Relaxed surfaces of SiGe3 (P-4m2)

Miller indices refer to the conventional cell with roughly a = 4.0 Å, c = 5.6 Å. A slab's termination, or an adsorbate's site, needn't be the most stable one. Unless it was free, the lattice is the bulk crystal's, which may come from another functional.

A (001) slab (18 Ge and 6 Si atoms), relaxed in r2SCAN+rVV10 with the first 8 atoms held:
24
Lattice="3.9554 0 0 0 7.9109 0 0 0 29.2297" pbc="T T F"
Ge 1.978 1.978 12.536
Ge 1.978 5.933 12.536
Ge 0 1.978 13.964
Ge 0 5.933 13.964
Si 0 0 15.329
Si 0 3.955 15.329
Ge 1.978 0 16.694
Ge 1.978 3.955 16.694
Ge 1.978 6.347 6.749
Ge 1.978 0.783 7.507
Ge 0 1.924 8.343
Ge 0 6.01 8.279
Si 0 3.994 9.638
Si 0 7.844 9.832
Ge 1.978 3.951 11.046
Ge 1.978 0.002 11.16
Ge 1.978 1.984 18.057
Ge 1.978 5.924 18.199
Ge 0 1.888 19.439
Ge 0 5.966 19.687
Si 0 3.86 20.941
Si 0 0.095 21.035
Ge 1.978 2.798 21.768
Ge 1.978 0.444 22.471

A (211) slab (42 Ge and 14 Si atoms), relaxed in r2SCAN+rVV10 with the first 20 atoms held:
56
Lattice="7.9052 0 0 3.9356 13.111 0 0 0 25.7047" pbc="T T F"
Ge 0.025 0.023 11.578
Ge 5.901 6.538 11.597
Ge 1.993 6.578 11.578
Ge 7.869 13.094 11.597
Ge 3.953 2.387 12.009
Si 7.905 2.387 12.009
Ge 5.92 8.942 12.009
Si 9.873 8.942 12.009
Ge 1.954 2.963 13.283
Ge 5.951 3.003 13.264
Ge 3.922 9.519 13.283
Ge 7.919 9.559 13.264
Ge 1.973 5.367 13.696
Si 5.926 5.367 13.696
Ge 3.941 11.923 13.696
Si 7.894 11.923 13.696
Ge 7.88 5.944 14.97
Ge 3.972 5.984 14.951
Ge 5.94 12.54 14.951
Ge 9.848 12.499 14.97
Ge 7.949 12.059 6.955
Si 4.074 12.272 7.912
Ge 2.199 0.344 8.14
Ge 5.89 0.284 8.07
Ge 1.979 2.935 8.095
Ge 3.339 7.348 8.063
Ge 3.96 9.868 8.547
Si 7.95 9.98 8.55
Ge 8.812 7.717 8.645
Si 5.919 2.526 9.043
Ge 3.828 3.554 9.735
Ge 8.04 3.415 9.78
Ge 5.979 10.137 9.918
Ge 9.907 10.175 9.983
Ge 7.896 5.947 10.225
Si 3.928 6.043 10.213
Si 5.907 12.479 10.352
Ge 9.855 12.57 10.408
Si 3.913 8.327 15.335
Ge 7.95 8.334 15.337
Ge 5.947 1.876 15.435
Si 1.975 1.852 15.49
Ge 5.904 8.735 16.606
Ge 3.924 2.571 16.778
Ge 7.911 2.577 16.78
Ge 9.91 8.603 16.756
Si 9.789 11.043 17.096
Ge 3.816 5.074 17.245
Si 8.053 5.061 17.19
Ge 6.017 11.263 17.167
Ge 5.968 6.224 17.544
Ge 3.838 12.157 17.816
Si 4.898 0.817 18.071
Ge 1.93 6.396 18.369
Ge 8.005 11.769 18.594
Ge 7.216 1.186 18.759

A (320) slab (60 Ge and 20 Si atoms), relaxed in r2SCAN+rVV10:
80
Lattice="11.1717 0 0 0 14.2616 0 0 0 24.8704" pbc="T T F"
Ge 9.977 9.049 7.25
Ge 9.104 3.218 7.276
Ge 3.645 10.411 7.273
Ge 0.515 7.203 7.721
Ge 6.449 13.07 7.751
Si 0.817 14.196 7.8
Ge 2.558 1.611 7.927
Ge 1.646 11.952 8.048
Si 10.876 4.953 8.13
Ge 2.704 8.302 8.48
Ge 4.701 0.614 8.627
Ge 9.926 1.097 8.61
Si 6.426 6.042 8.588
Ge 8.097 7.858 8.624
Ge 7.27 3.823 8.987
Si 10.998 10.611 9.018
Si 5.368 11.167 8.964
Ge 1.428 3.565 9.181
Ge 8.24 13.689 9.482
Ge 4.276 6.662 9.566
Ge 9.818 6.511 9.828
Ge 2.554 13.793 9.754
Si 5.694 2.261 10.128
Ge 6.827 9.432 10.075
Ge 1.325 9.252 10.302
Si 11.142 2.105 10.421
Ge 2.869 4.896 10.643
Ge 9.774 12.03 10.566
Ge 4.183 12.143 10.815
Ge 8.378 4.898 10.954
Ge 6.985 0.593 11.275
Si 5.563 7.788 11.296
Si 0 7.65 11.442
Ge 1.286 0.527 11.597
Ge 8.388 10.41 11.739
Ge 4.236 3.263 11.812
Ge 2.722 10.503 11.834
Ge 9.748 3.199 11.998
Ge 1.366 5.902 12.37
Si 11.089 12.997 12.418
Ge 6.952 6.165 12.501
Si 5.503 13.332 12.453
Ge 4.162 8.868 12.872
Ge 8.308 1.565 13.037
Ge 2.802 1.658 13.131
Ge 9.822 8.805 13.058
Ge 6.872 11.54 13.273
Si 5.585 4.417 13.428
Si 11.149 4.28 13.575
Ge 1.399 11.474 13.595
Ge 2.792 7.169 13.916
Ge 9.769 14.186 14.056
Ge 8.454 7.172 14.227
Ge 4.188 0.038 14.305
Si 5.556 9.962 14.449
Ge 6.91 2.816 14.568
Si 0.108 9.806 14.742
Ge 1.242 2.636 14.795
Ge 4.233 5.557 15.043
Ge 8.14 12.536 15.116
Ge 9.862 5.405 15.305
Ge 2.655 12.64 15.389
Ge 7.013 8.503 15.69
Si 10.954 0.901 15.907
Si 5.412 1.457 15.852
Ge 1.684 8.245 15.884
Ge 2.511 4.209 16.247
Ge 10.287 11.454 16.244
Si 0.841 6.025 16.282
Ge 4.34 10.97 16.261
Ge 8.29 3.765 16.39
Si 5.29 7.114 16.741
Ge 7.231 0.115 16.822
Ge 8.144 10.456 16.943
Ge 6.101 4.864 17.149
Si 6.403 12.133 17.071
Ge 0.863 13.259 17.119
Ge 9.231 1.657 17.598
Ge 4.391 3.018 17.621
Ge 3.518 8.849 17.595

A (203) slab (24 Ge and 8 Si atoms), relaxed in r2SCAN+rVV10 with the first 12 atoms held:
32
Lattice="3.9554 0 0 0 16.2977 0 0 0 25.0615" pbc="T T F"
Ge 0 14.871 10.701
Ge 1.978 4.303 11.017
Ge 1.978 1.885 11.333
Si 0 7.658 11.695
Ge 0 5.282 12.057
Ge 1.978 11.012 12.373
Ge 1.978 8.594 12.689
Si 0 14.367 13.051
Ge 0 11.991 13.412
Ge 1.978 1.423 13.728
Ge 1.978 15.303 14.044
Si 0 4.778 14.406
Ge 1.978 15.435 7.248
Ge 0 0.575 7.799
Ge 1.978 6.885 7.949
Si 0 2.885 8.29
Ge 1.978 4.308 8.556
Ge 0 7.816 9.221
Si 0 10.228 9.295
Ge 1.978 14.081 9.464
Ge 1.978 11.511 9.838
Si 0 1.017 10.287
Ge 0 2.429 14.708
Ge 1.978 8.254 15.262
Ge 1.978 5.649 15.478
Si 0 11.54 15.803
Ge 1.978 12.864 16.334
Ge 0 9.142 16.507
Ge 1.978 15.307 16.613
Si 0 2.24 17.117
Ge 1.978 3.656 17.186
Ge 0 16.162 17.899

A (211) slab (21 Ge and 7 Si atoms), relaxed in r2SCAN+rVV10 with the first 12 atoms held:
28
Lattice="6.8445 0 0 -2.2728 7.5715 0 0 0 24.4494" pbc="T T F"
Ge 6.816 0.017 10.323
Ge -1.114 3.772 10.342
Ge 3.422 3.1 10.754
Si 2.286 6.885 10.754
Ge 3.445 1.02 12.028
Ge 2.257 4.836 12.009
Ge 1.136 0.347 12.44
Si 0 4.133 12.44
Ge -0.029 2.084 13.696
Ge -1.114 5.839 13.714
Si 4.559 1.38 14.127
Ge 3.422 5.166 14.127
Ge 4.491 6.152 6.729
Ge 6.061 1.147 6.801
Ge 3.887 1.125 7.792
Si 2.708 5.072 7.822
Ge 2.276 2.81 8.571
Ge 1.025 6.508 8.671
Si -0.046 2.029 8.99
Ge -1.313 5.81 9.004
Ge 3.379 3.042 15.449
Ge 2.316 6.906 15.407
Si 0.063 6.153 15.826
Ge 0.982 2.526 15.923
Ge 0.781 0.178 16.647
Si 4.669 4.465 16.886
Ge 0.116 4.315 17.45
Ge 3.5 6.526 17.619

A (101) slab (15 Ge and 5 Si atoms), relaxed in r2SCAN+rVV10 with the first 4 atoms held:
20
Lattice="3.9554 0 0 0 6.8445 0 0 0 27.6374" pbc="T T F"
Si 0 2.273 13.406
Ge 1.978 5.695 13.406
Ge 0 0.016 14.231
Ge 1.978 3.387 14.195
Ge 1.978 3.529 6.5
Si 0 6.79 7.539
Ge 1.978 1.288 7.631
Ge 0 4.436 7.744
Ge 1.978 1.109 10.159
Si 0 4.544 10.159
Ge 0 2.29 11
Ge 1.978 5.645 10.961
Ge 1.978 3.419 16.638
Si 0 6.824 16.639
Ge 1.978 1.108 17.417
Ge 0 4.563 17.495
Ge 1.978 1.085 19.926
Si 0 4.843 19.934
Ge 0 2.487 20.125
Ge 1.978 5.71 21.089

A (321) slab (30 Ge and 10 Si atoms), relaxed in r2SCAN+rVV10 with the first 16 atoms held:
40
Lattice="7.9052 0 0 -1.9905 10.2697 0 0 0 23.8635" pbc="T T F"
Si -0.011 9.13 10.179
Ge 3.941 9.13 10.179
Ge 3.972 3.066 10.443
Ge -0.025 3.023 10.455
Ge -0.006 5.327 11.256
Si 3.947 5.327 11.256
Ge 1.943 9.489 11.531
Ge 5.94 9.532 11.519
Si 0 1.523 12.332
Ge 3.953 1.523 12.332
Ge 1.993 5.729 12.595
Ge 5.901 5.686 12.608
Si 1.968 7.99 13.409
Ge 5.92 7.99 13.409
Ge 1.954 1.883 13.684
Ge 5.951 1.926 13.672
Ge 1.989 9.347 6.798
Ge 5.335 4.393 7.014
Ge 2.897 4.677 7.696
Si 5.867 9.398 7.722
Ge 5.929 6.829 7.963
Si 2.017 6.924 7.989
Ge 5.799 0.309 8.12
Ge 2.084 0.185 8.157
Ge 1.974 2.661 8.987
Si 5.899 2.767 8.984
Ge 3.975 6.849 9.434
Ge 0.041 6.881 9.369
Si 5.918 4.155 14.447
Ge 2.008 4.192 14.495
Ge -0.014 8.305 14.887
Ge 3.937 8.306 14.857
Si 2.089 0.489 15.657
Ge 5.823 0.488 15.724
Ge -0.044 4.303 15.818
Ge 3.99 4.104 15.952
Si 4.908 6.331 16.043
Ge 0.029 1.637 16.243
Ge -0.689 6.637 16.822
Ge 3.919 1.543 17.028

A (104) slab (48 Ge and 16 Si atoms), relaxed in r2SCAN+rVV10 with the first 24 atoms held:
64
Lattice="7.9109 0 0 0 16.7789 0 0 0 23.776" pbc="T T F"
Ge 1.978 2.314 10.212
Ge 5.933 2.314 10.212
Si 0 14.909 10.242
Si 3.955 14.909 10.242
Ge 1.978 4.654 10.9
Ge 5.933 4.654 10.9
Ge 0 8.859 10.93
Ge 3.955 8.859 10.93
Ge 1.978 15.363 11.529
Ge 5.933 15.363 11.529
Si 0 11.179 11.559
Si 3.955 11.179 11.559
Ge 1.978 0.924 12.217
Ge 5.933 0.924 12.217
Ge 0 5.13 12.247
Ge 3.955 5.13 12.247
Ge 1.978 11.633 12.846
Ge 5.933 11.633 12.846
Si 0 7.449 12.876
Si 3.955 7.449 12.876
Ge 1.978 13.974 13.534
Ge 5.933 13.974 13.534
Ge 0 1.4 13.564
Ge 3.955 1.4 13.564
Ge 6.029 14.994 6.81
Ge 7.277 3.21 7.014
Ge 1.439 10.001 7.296
Si 4.006 5.651 7.462
Ge 4.836 3.472 7.606
Ge 2.02 14.951 7.681
Ge 6.914 10.431 8.009
Si 7.86 5.201 8.106
Ge 5.946 12.677 8.138
Ge 2.006 12.391 8.219
Ge 4.154 16.089 8.151
Ge 7.829 16.139 8.192
Ge 2.043 6.086 8.845
Si 3.94 1.672 8.874
Si 7.902 1.76 8.882
Ge 5.891 6.248 8.855
Ge 1.952 8.558 9.45
Ge 5.946 8.628 9.513
Ge 3.993 12.597 9.631
Ge 0.052 12.611 9.67
Si 3.94 3.695 14.154
Si 7.906 3.709 14.18
Ge 5.922 7.683 14.217
Ge 1.999 7.758 14.284
Ge 5.815 10.055 14.885
Ge 2.095 10.227 14.908
Ge 3.929 14.634 14.95
Ge 7.904 14.619 14.923
Ge 1.983 3.896 15.518
Si 7.814 0.224 15.628
Ge 5.95 3.642 15.602
Si 4.114 0.237 15.663
Ge 4.963 5.888 15.729
Ge 7.848 11.014 15.726
Ge 2.007 1.33 16.121
Si 4.865 12.778 16.111
Ge 2.54 6.298 16.426
Ge 3.99 10.597 16.495
Si 7.144 13.042 16.592
Ge 5.96 1.308 16.942

A (312) slab (27 Ge and 9 Si atoms), relaxed in r2SCAN+rVV10 with the first 12 atoms held:
36
Lattice="7.9052 0 0 -0.0113 9.6842 0 0 0 23.0582" pbc="T T F"
Ge 0.025 0.828 10.375
Ge 3.933 0.792 10.4
Si 0 3.231 10.388
Ge 3.953 3.231 10.388
Ge 1.954 4.021 11.542
Ge 5.951 4.057 11.516
Ge 1.973 6.46 11.529
Si 5.926 6.46 11.529
Ge 0.006 0.005 12.671
Si 3.958 0.005 12.671
Ge 7.88 7.25 12.683
Ge 3.972 7.286 12.658
Ge 1.329 0.59 6.875
Ge 6.59 0.698 6.856
Ge 1.856 2.84 7.518
Si 6.131 2.887 7.557
Ge 7.891 6.727 7.63
Ge 4.007 3.962 7.984
Ge 0.019 4.316 8.16
Si 3.951 6.295 8.58
Ge 5.932 0.046 9.196
Si 1.972 0.058 9.207
Ge 6.033 7.248 9.219
Ge 1.876 7.302 9.162
Ge 1.992 0.812 13.836
Si 2.154 3.231 13.845
Ge 5.884 0.824 13.852
Ge 5.766 3.271 13.913
Ge 0.05 4.118 14.483
Si 7.855 6.431 14.998
Ge 4.045 6.462 14.991
Ge 3.883 3.981 15.405
Si 6.87 9.182 15.543
Ge 1.948 7.587 15.581
Ge 1.283 0.144 16.192
Ge 6 7.16 16.394

A (321) slab (60 Ge and 20 Si atoms), relaxed in r2SCAN+rVV10 with the first 28 atoms held:
80
Lattice="7.9052 0 0 3.9243 20.5395 0 0 0 24.6648" pbc="T T F"
Ge 3.972 3.066 10.443
Ge 9.887 13.335 10.443
Ge 7.88 3.023 10.455
Ge 5.89 13.293 10.455
Si 3.947 5.327 11.256
Ge 7.9 5.327 11.256
Ge 5.909 15.596 11.256
Si 9.862 15.596 11.256
Ge 1.943 9.489 11.531
Ge 5.94 9.532 11.519
Ge 3.949 19.802 11.519
Ge 7.858 19.759 11.531
Ge 3.953 1.523 12.332
Si 7.905 1.523 12.332
Si 5.915 11.793 12.332
Ge 9.867 11.793 12.332
Ge 1.993 5.729 12.595
Ge 5.901 5.686 12.608
Ge 3.911 15.956 12.608
Ge 7.908 15.999 12.595
Si 1.968 7.99 13.409
Ge 5.92 7.99 13.409
Ge 3.93 18.26 13.409
Si 7.883 18.26 13.409
Ge 1.954 1.883 13.684
Ge 5.951 1.926 13.672
Ge 3.961 12.195 13.672
Ge 7.869 12.153 13.684
Ge 7.903 19.58 6.791
Ge 3.352 14.807 6.958
Ge 5.31 4.059 7.19
Ge 8.786 15.025 7.711
Si 3.881 19.621 7.734
Ge 2.883 4.36 7.864
Si 2.078 6.562 7.88
Ge 3.923 17.142 7.98
Si 7.922 17.251 8.012
Ge 7.363 10.681 8.082
Ge 2.095 0.061 8.206
Ge 5.797 0.213 8.159
Ge 5.951 6.019 8.431
Ge 4.895 11.108 8.732
Ge 1.939 2.451 9.027
Ge 7.887 13.025 9.009
Si 3.894 13.301 8.968
Si 5.908 2.57 9.054
Ge 8.044 6.889 9.317
Ge 3.942 6.959 9.372
Ge 5.944 17.121 9.376
Ge 9.883 17.147 9.469
Si 7.861 9.224 10.096
Ge 3.952 9.288 10.142
Ge 9.853 19.433 10.25
Si 5.903 19.33 10.254
Si 5.932 4.16 14.441
Ge 2.005 4.191 14.483
Si 3.975 14.406 14.497
Ge 7.883 14.518 14.511
Ge 7.896 8.158 14.829
Ge 3.928 8.264 14.84
Ge 9.825 18.78 14.835
Ge 5.902 18.709 14.861
Si 7.822 10.483 15.548
Si 2.123 0.557 15.666
Ge 5.837 0.601 15.746
Ge 4.088 10.663 15.668
Ge 7.873 4.295 15.826
Ge 9.923 14.835 15.844
Ge 3.985 4.1 15.939
Ge 5.844 14.959 15.908
Si 4.904 6.312 16.037
Si 10.901 17.039 16.065
Ge 7.973 1.693 16.257
Ge 9.796 11.415 16.471
Ge 7.23 6.617 16.84
Ge 5.308 17.252 16.86
Si 6.839 13.057 16.976
Ge 3.929 1.612 17.064
Ge 6.057 10.83 17.21
Ge 9.168 13.366 17.763

A (114) slab (27 Ge and 9 Si atoms), relaxed in r2SCAN+rVV10:
36
Lattice="5.5938 0 0 0 12.5046 0 0 0 25.0884" pbc="T T F"
Ge 4.732 0.062 6.988
Ge 4.326 4.4 7.686
Si 5.348 2.171 8.022
Ge 1.028 10.936 8.107
Ge 1.758 8.537 8.242
Ge 0.13 6.468 8.724
Si 2.965 12.36 8.694
Ge 1.725 1.859 9.294
Ge 4.005 8.132 9.475
Ge 3.035 3.889 9.845
Si 5.538 9.921 10.097
Ge 1.458 5.666 10.674
Ge 4.219 11.863 10.664
Ge 0.092 1.276 11.15
Si 2.841 7.452 11.453
Ge 4.295 3.179 11.834
Ge 1.397 9.303 11.951
Si 0.106 4.99 12.544
Ge 2.788 11.243 12.544
Ge 1.397 0.678 13.137
Ge 4.295 6.801 13.254
Si 2.841 2.529 13.635
Ge 0.092 8.705 13.939
Ge 1.458 4.315 14.415
Ge 4.219 10.623 14.424
Si 5.538 0.06 14.991
Ge 3.035 6.092 15.243
Ge 4.005 1.848 15.613
Ge 1.725 8.122 15.794
Ge 0.13 3.513 16.365
Si 2.965 10.125 16.394
Ge 1.758 1.444 16.846
Ge 1.028 11.55 16.981
Si 5.348 7.809 17.066
Ge 4.326 5.581 17.402
Ge 4.732 9.919 18.101

A (102) slab (21 Ge and 7 Si atoms), relaxed in r2SCAN+rVV10 with the first 14 atoms held:
28
Lattice="3.9554 0 0 0 9.6842 0 0 0 29.8449" pbc="T T F"
Ge 1.978 0.778 11.487
Ge 1.978 3.217 11.513
Ge 0 4.041 12.679
Si 0 6.444 12.654
Ge 1.978 7.231 13.769
Ge 1.978 9.67 13.794
Si 0 3.213 14.935
Ge 0 0.81 14.961
Ge 1.978 4 16.05
Ge 1.978 6.439 16.076
Ge 0 7.263 17.242
Si 0 9.666 17.217
Ge 1.978 0.769 18.332
Ge 1.978 3.208 18.357
Ge 1.978 8.663 7.135
Ge 0 0.309 8.001
Si 0 2.654 8.519
Ge 1.978 6.692 9.033
Ge 1.978 3.986 9.069
Ge 0 7.207 10.405
Si 0 9.646 10.413
Ge 0 4.071 19.47
Si 0 6.512 19.501
Ge 1.978 0.032 20.779
Ge 1.978 6.996 20.814
Ge 0 1.424 21.399
Si 0 3.793 21.889
Ge 1.978 5.048 22.73

A (214) slab (30 Ge and 10 Si atoms), relaxed in r2SCAN+rVV10 with the first 14 atoms held:
40
Lattice="8.8447 0 0 3.5379 9.0148 0 0 0 24.8362" pbc="T T F"
Si 7.076 0.704 10.786
Ge 7.96 2.938 10.811
Ge 2.653 5.906 11.334
Ge 3.538 8.179 11.31
Si 3.538 2.093 11.882
Ge 4.422 4.327 11.907
Ge 5.307 0.552 12.406
Ge 7.96 7.294 12.43
Si 8.845 3.481 12.978
Ge 9.729 5.715 13.003
Ge 1.769 1.941 13.502
Ge 4.422 8.683 13.526
Si 5.307 4.869 14.074
Ge 6.191 7.104 14.099
Ge 8.3 1.268 7.136
Ge 5.6 4.289 7.666
Ge 3.927 8.106 7.922
Si 3.653 5.717 8.096
Si 8.715 6.985 8.199
Ge 4.726 2.099 8.456
Ge 6.34 0.168 8.574
Ge 9.55 2.916 8.931
Ge 10.341 5.366 9.029
Ge 2.649 1.611 9.703
Si 5.411 8.357 9.775
Ge 7.211 6.809 10.127
Ge 6.169 4.533 10.18
Ge 7.036 3.257 14.58
Ge 5.948 1.025 14.737
Si 10.698 6.261 15.138
Ge 11.369 8.541 15.14
Ge 2.652 2.519 15.824
Ge 3.692 4.887 15.866
Ge 8.689 5.917 16.378
Si 6.865 7.58 16.356
Ge 8.507 3.497 16.567
Ge 4.396 0.843 16.736
Si 4.085 8.732 16.889
Ge 4.92 6.605 17.583
Ge 1.113 1.941 17.824

A (101) slab (30 Ge and 10 Si atoms), relaxed in r2SCAN+rVV10 with the first 16 atoms held:
40
Lattice="3.9554 0 0 0 13.689 0 0 0 30.0403" pbc="T T F"
Si 0 2.273 13.406
Ge 1.978 5.695 13.406
Si 0 9.117 13.406
Ge 1.978 12.54 13.406
Ge 0 0.016 14.231
Ge 1.978 3.387 14.195
Ge 0 6.86 14.231
Ge 1.978 10.231 14.195
Ge 1.978 3.409 16.634
Si 0 6.831 16.634
Ge 1.978 10.254 16.634
Si 0 13.676 16.634
Ge 1.978 1.101 17.423
Ge 1.978 7.946 17.423
Ge 0 4.574 17.459
Ge 0 11.419 17.459
Ge 1.978 0.457 7.622
Ge 0 5.109 7.623
Ge 1.978 8.992 7.743
Ge 1.978 6.576 7.761
Ge 0 10.441 7.757
Si 0 12.778 7.858
Ge 1.978 1.134 10.053
Si 0 4.632 10.069
Si 0 11.425 10.149
Ge 1.978 8.035 10.167
Ge 0 2.332 10.917
Ge 1.978 5.669 10.973
Ge 0 9.16 11.038
Ge 1.978 12.556 10.977
Ge 1.978 7.979 19.791
Si 0 4.611 19.915
Si 0 11.449 19.918
Ge 1.978 0.886 19.961
Ge 0 2.262 20.196
Ge 0 9.131 20.683
Ge 1.978 5.735 20.757
Ge 1.978 12.337 21.066
Si 0 7.596 22.56
Ge 1.978 6.317 23.268

A (212) slab (42 Ge and 14 Si atoms), relaxed in r2SCAN+rVV10 with the first 20 atoms held:
56
Lattice="8.8447 0 0 3.5379 13.2239 0 0 0 24.3776" pbc="T T F"
Ge 1.769 3.106 10.669
Si 8.845 4.733 10.686
Ge 3.538 9.718 10.669
Si 10.614 11.344 10.686
Ge 7.96 0.22 11.45
Ge 6.191 1.9 11.433
Ge 9.729 6.832 11.45
Ge 7.96 8.512 11.433
Ge 7.076 4.052 12.164
Si 5.307 5.679 12.18
Ge 8.845 10.664 12.164
Si 7.076 12.291 12.18
Ge 4.422 1.167 12.944
Ge 2.653 2.846 12.928
Ge 6.191 7.779 12.944
Ge 4.422 9.458 12.928
Si 8.845 0.014 13.675
Ge 3.538 4.999 13.658
Si 10.614 6.626 13.675
Ge 5.307 11.611 13.658
Ge 1.702 4.853 7.218
Ge 3.471 11.465 7.218
Ge 8.529 0.608 7.981
Ge 6.116 6.538 7.965
Ge 10.298 7.22 7.981
Ge 7.885 13.15 7.965
Si 7.273 2.65 8.218
Si 9.042 9.262 8.218
Ge 8.149 4.955 8.392
Ge 9.918 11.567 8.392
Ge 5.1 2.092 9.062
Si 3.381 3.951 9.097
Ge 6.869 8.704 9.062
Si 5.15 10.563 9.097
Ge 4.613 5.867 9.886
Ge 6.382 12.479 9.886
Ge 1.008 0.905 9.998
Ge 2.777 7.517 9.998
Ge 0.788 2.129 14.415
Ge 2.557 8.741 14.415
Ge 7.926 3.894 14.463
Ge 9.694 10.506 14.463
Si 5.313 0.903 15.276
Si 7.082 7.515 15.276
Ge 9.05 5.887 15.364
Ge 10.819 12.499 15.364
Ge 5.819 3.24 15.526
Ge 7.588 9.852 15.526
Ge 4.178 5.001 16.073
Ge 5.947 11.613 16.073
Si 2.207 2.449 16.266
Si 3.976 9.061 16.266
Ge 3.572 0.537 16.956
Ge 5.341 7.149 16.956
Ge 1.882 4.656 17.197
Ge 3.651 11.268 17.197

A (102) slab (42 Ge and 14 Si atoms), relaxed in r2SCAN+rVV10 with the first 24 atoms held:
56
Lattice="7.9109 0 0 0 9.6842 0 0 0 28.7297" pbc="T T F"
Ge 0 0.819 11.539
Ge 3.955 0.819 11.539
Si 0 3.222 11.513
Si 3.955 3.222 11.513
Ge 1.978 4.009 12.628
Ge 5.933 4.009 12.628
Ge 1.978 6.448 12.654
Ge 5.933 6.448 12.654
Ge 0 7.272 13.82
Ge 3.955 7.272 13.82
Si 0 9.675 13.794
Si 3.955 9.675 13.794
Ge 1.978 0.778 14.91
Ge 5.933 0.778 14.91
Ge 1.978 3.217 14.935
Ge 5.933 3.217 14.935
Ge 0 4.041 16.102
Ge 3.955 4.041 16.102
Si 0 6.444 16.076
Si 3.955 6.444 16.076
Ge 1.978 7.231 17.191
Ge 5.933 7.231 17.191
Ge 1.978 9.67 17.217
Ge 5.933 9.67 17.217
Ge 4.625 7.107 6.914
Ge 7.243 7.107 6.918
Ge 5.935 3.529 7.607
Si 4.138 9.296 7.553
Si 7.729 9.298 7.552
Ge 1.978 0.64 7.98
Ge 5.934 1.096 8.032
Ge 1.98 3.025 8.547
Ge 4.092 4.037 9.213
Ge 7.777 4.036 9.214
Si 3.978 6.465 9.188
Si 7.888 6.465 9.191
Ge 1.979 7.215 10.3
Ge 5.933 9.675 10.336
Ge 5.931 7.208 10.367
Ge 1.978 9.661 10.412
Ge 3.956 0.834 18.348
Ge 0 0.877 18.321
Si 3.958 3.221 18.392
Si 0 3.285 18.352
Ge 1.97 3.959 19.549
Ge 5.945 3.959 19.552
Ge 2.181 6.445 19.584
Ge 5.743 6.446 19.58
Ge 0.008 7.338 20.092
Si 3.959 0.002 20.617
Si 0.005 9.658 20.596
Ge 1.953 1.211 21.242
Ge 5.968 1.21 21.239
Ge 3.964 7.258 21.17
Ge 1.335 3.419 21.959
Ge 6.584 3.415 21.961

A (203) slab (24 Ge and 8 Si atoms), relaxed in r2SCAN+rVV10 with the first 13 atoms held:
32
Lattice="3.9554 0 0 0 16.2977 0 0 0 25.1072" pbc="T T F"
Ge 1.978 14.354 10.655
Si 0 3.829 11.017
Ge 0 1.453 11.379
Ge 1.978 7.183 11.695
Ge 1.978 4.765 12.011
Si 0 10.538 12.373
Ge 0 8.162 12.734
Ge 1.978 13.892 13.051
Ge 1.978 11.474 13.367
Si 0 0.949 13.728
Ge 0 14.871 14.09
Ge 1.978 4.303 14.406
Ge 1.978 1.885 14.722
Ge 1.978 3.033 7.217
Ge 1.978 0.501 7.887
Si 0 15.407 8.064
Ge 0 3.886 8.534
Ge 1.978 10.106 8.56
Si 0 6.262 8.81
Ge 1.978 7.609 9.222
Si 0 13.486 9.578
Ge 0 10.934 9.866
Ge 1.978 0.458 10.388
Si 0 7.647 15.189
Ge 0 5.132 15.625
Ge 1.978 8.916 15.818
Ge 1.978 11.4 15.93
Si 0 14.758 16.488
Ge 1.978 16.146 16.917
Ge 0 12.308 17.186
Ge 1.978 2.275 17.25
Ge 0 3.728 17.86

A (214) slab (30 Ge and 10 Si atoms), relaxed in r2SCAN+rVV10 with the first 16 atoms held:
40
Lattice="8.8447 0 0 3.5379 9.0148 0 0 0 24.3127" pbc="T T F"
Si 7.076 4.165 10.238
Ge 7.96 6.4 10.263
Ge 7.96 0.352 10.786
Ge 8.845 2.625 10.762
Si 3.538 5.554 11.334
Ge 4.422 7.788 11.359
Ge 4.422 1.74 11.882
Ge 5.307 4.014 11.858
Si 8.845 6.942 12.43
Ge 6.191 0.162 12.455
Ge 9.729 3.129 12.978
Ge 10.614 5.402 12.954
Si 5.307 8.331 13.526
Ge 2.653 1.55 13.551
Ge 7.076 6.79 14.05
Ge 6.191 4.517 14.074
Ge 9.029 2.666 7.074
Ge 5.511 7.765 7.163
Si 8.947 0.338 7.658
Ge 6.534 3.602 7.94
Ge 4.752 5.497 7.911
Ge 9.469 6.404 8.229
Si 5.482 1.566 8.594
Ge 10.415 8.667 8.589
Si 1.671 2.858 9.065
Ge 2.606 5.095 9.132
Ge 3.387 1.238 9.623
Ge 6.138 7.909 9.625
Ge 7.925 2.913 14.642
Si 7.213 0.62 14.665
Ge 2.633 5.731 15.265
Ge 3.667 8.074 15.265
Si 3.755 2.269 15.619
Ge 5.125 0.333 15.755
Ge 4.654 4.469 16.074
Si 9.329 3.57 16.428
Ge 7.581 7.302 16.449
Ge 1.776 1.554 16.731
Ge 9.7 5.825 17.203
Ge 5.172 8.167 17.387

A (113) slab (42 Ge and 14 Si atoms), relaxed in r2SCAN+rVV10:
56
Lattice="5.5938 0 0 0 20.16 0 0 0 24.7494" pbc="T T F"
Ge 5.031 18.491 7.042
Ge 3.895 4.912 7.622
Ge 1.996 10.651 7.567
Ge 1.6 15.11 7.747
Ge 4.528 0.641 7.797
Si 5.248 2.894 8.144
Si 2.568 12.904 8.278
Ge 3.1 17.2 8.362
Ge 5 6.88 8.725
Ge 3.927 9.175 8.861
Ge 1.27 18.884 8.906
Si 0.184 10.723 9.249
Si 2.687 0.635 9.336
Ge 4.552 12.778 9.546
Ge 1.469 2.69 9.625
Ge 2.796 4.753 9.93
Ge 0.267 14.833 9.88
Ge 1.28 6.68 10.382
Ge 4.29 16.677 10.455
Si 2.756 8.529 10.884
Si 0.082 18.549 10.95
Ge 4.2 0.275 11.22
Ge 1.411 10.462 11.272
Ge 2.92 12.413 11.461
Ge 5.532 2.313 11.551
Ge 1.532 14.377 11.925
Ge 4.143 4.315 11.956
Si 5.573 6.191 12.375
Si 2.928 16.271 12.375
Ge 4.143 8.066 12.793
Ge 1.532 18.164 12.824
Ge 5.532 10.069 13.198
Ge 2.92 20.128 13.288
Ge 1.411 1.92 13.478
Ge 4.2 12.106 13.53
Si 0.082 13.992 13.8
Si 2.756 3.852 13.865
Ge 4.29 15.865 14.295
Ge 1.28 5.702 14.367
Ge 2.796 7.629 14.819
Ge 0.267 17.709 14.87
Ge 1.469 9.692 15.124
Ge 4.552 19.763 15.204
Si 2.687 11.747 15.413
Si 0.184 1.658 15.5
Ge 1.27 13.657 15.843
Ge 3.927 3.206 15.889
Ge 5 5.502 16.024
Ge 3.1 15.342 16.388
Si 2.568 19.638 16.471
Si 5.248 9.488 16.606
Ge 4.528 11.741 16.952
Ge 1.6 17.432 17.003
Ge 3.895 7.469 17.127
Ge 1.996 1.731 17.182
Ge 5.031 14.051 17.707
